Relaxed structures: P42/nmc ZrO2(101) on Pmn21 AgCu2PS4(010)

4 cells of ZrO2(101) on 2 of AgCu2PS4(010), with [1-1-1] along [100]; the film is strained by +4.3% and −1.7% in the plane and −0.9% along its normal. The learned potential PET-MAD placed the film on the substrate, for up to three pairs of terminations. DFT then relaxed up to 6 Å on each side of the interface, with the rest of the substrate held and the rest of the film rigid, and the same atoms of each slab alone.

The strained slab of P42/nmc ZrO2(101) alone (112 O and 56 Zr atoms), relaxed in r2SCAN+rVV10:
168
Lattice="0 7.5813 0 -12.296 0 0 0 0 33.6" pbc="T T F"
O -12.115 1.522 7.109
O -2.843 3.396 7.068
O -9.123 6.92 7.089
O -5.886 2.352 7.24
O -6.177 5.634 7.265
O -3 0.17 7.493
O -9.127 3.825 7.492
O -12.277 5.819 7.482
Zr -0.888 0.084 8.013
Zr -3.992 2.014 7.969
Zr -7.015 3.829 7.979
Zr -10.229 5.564 8.053
Zr -10.371 1.987 8.155
Zr -1.205 3.934 8.155
Zr -4.287 6.004 8.233
Zr -7.413 7.323 8.152
O -8.38 1.48 8.608
O -5.353 0.069 8.697
O -11.454 3.626 8.669
O -2.332 5.48 8.738
O -4.915 4.119 8.931
O -11.088 0.177 8.974
O -1.793 2.092 8.983
O -8.086 5.7 9.085
O -7.167 3.398 9.97
O -4.173 1.87 10.065
O -10.409 5.536 10.127
O -1.122 7.402 10.059
O -10.18 2.203 10.335
O -0.99 4.109 10.397
O -4.132 6.107 10.39
O -7.168 0.16 10.476
Zr -5.13 0.267 10.943
Zr -8.2 1.901 10.905
Zr -11.283 3.865 10.95
Zr -2.087 5.804 10.946
Zr -11.431 0.103 11.001
Zr -2.16 2.085 11.003
Zr -5.251 3.905 10.975
Zr -8.371 5.833 11.113
O -0.162 1.823 11.541
O -3.247 3.77 11.546
O -6.411 5.454 11.596
O -9.44 7.516 11.585
O -3.022 0.376 11.854
O -6.059 2.17 11.858
O -9.167 4.083 11.859
O -12.284 6.02 11.877
O -8.415 1.85 13.005
O -11.489 3.745 13.005
O -2.268 5.64 13.005
O -5.341 7.536 13.005
O -11.259 0.386 13.328
O -2.037 2.281 13.328
O -5.111 4.176 13.328
O -8.185 6.072 13.328
Zr -9.262 0.17 13.874
Zr -3.226 0.208 13.926
Zr -6.3 2.104 13.926
Zr -0.041 2.066 13.874
Zr -9.374 3.999 13.926
Zr -3.115 3.961 13.874
Zr -6.189 5.856 13.874
Zr -0.152 5.894 13.926
O -4.307 1.883 14.476
O -7.381 3.779 14.476
O -10.455 5.674 14.476
O -1.233 7.569 14.476
O -7.151 0.425 14.793
O -10.225 2.32 14.793
O -1.003 4.215 14.793
O -4.077 6.111 14.793
O -9.41 0.011 15.936
O -0.188 1.906 15.936
O -3.262 3.802 15.936
O -6.336 5.697 15.936
O -3.031 0.442 16.258
O -6.105 2.338 16.258
O -9.179 4.233 16.258
O -12.253 6.128 16.258
Zr -1.035 0.227 16.804
Zr -4.109 2.122 16.804
Zr -7.183 4.018 16.804
Zr -10.257 5.913 16.804
Zr -7.294 0.265 16.856
Zr -10.368 2.16 16.856
Zr -1.146 4.055 16.856
Zr -4.22 5.951 16.856
O -5.301 0.044 17.407
O -8.375 1.94 17.407
O -11.449 3.835 17.407
O -2.227 5.731 17.407
O -11.22 0.481 17.724
O -1.998 2.377 17.724
O -5.072 4.272 17.724
O -8.146 6.167 17.724
O -1.182 0.067 18.867
O -4.256 1.963 18.867
O -7.33 3.858 18.867
O -10.404 5.753 18.867
O -7.099 0.499 19.189
O -10.173 2.394 19.189
O -0.951 4.289 19.189
O -4.025 6.185 19.189
Zr -5.103 0.283 19.735
Zr -8.177 2.179 19.735
Zr -11.251 4.074 19.735
Zr -2.029 5.969 19.735
Zr -11.362 0.321 19.787
Zr -2.14 2.217 19.787
Zr -5.214 4.112 19.787
Zr -8.288 6.007 19.787
O -9.369 0.101 20.337
O -0.147 1.996 20.337
O -3.221 3.892 20.337
O -6.295 5.787 20.337
O -2.992 0.538 20.654
O -6.066 2.433 20.654
O -9.14 4.328 20.654
O -12.214 6.224 20.654
O -5.322 0.171 21.791
O -8.396 2.067 21.791
O -11.47 3.962 21.791
O -2.248 5.857 21.791
O -11.197 0.581 22.097
O -1.975 2.477 22.097
O -5.049 4.372 22.097
O -8.123 6.267 22.097
Zr -9.204 0.35 22.637
Zr -12.278 2.246 22.637
Zr -3.056 4.141 22.637
Zr -6.13 6.036 22.637
Zr -3.178 0.377 22.719
Zr -6.252 2.272 22.719
Zr -9.326 4.167 22.719
Zr -0.104 6.063 22.719
O -1.168 0.176 23.256
O -4.242 2.071 23.256
O -7.316 3.966 23.256
O -10.39 5.862 23.256
O -7.219 0.689 23.607
O -10.293 2.584 23.607
O -1.071 4.48 23.607
O -4.145 6.375 23.607
O -9.559 0.298 24.665
O -0.337 2.193 24.665
O -3.411 4.089 24.665
O -6.484 5.984 24.665
O -2.971 0.685 24.976
O -6.045 2.58 24.976
O -9.119 4.476 24.976
O -12.193 6.371 24.976
Zr -0.942 0.404 25.496
Zr -4.016 2.299 25.496
Zr -7.09 4.194 25.496
Zr -10.164 6.09 25.496
Zr -7.395 0.478 25.66
Zr -10.469 2.373 25.66
Zr -1.247 4.268 25.66
Zr -4.321 6.163 25.66
O -5.338 0.324 26.214
O -8.412 2.22 26.214
O -11.486 4.115 26.214
O -2.264 6.01 26.214
O -11.519 0.874 26.546
O -2.297 2.769 26.546
O -5.371 4.665 26.546
O -8.445 6.56 26.546
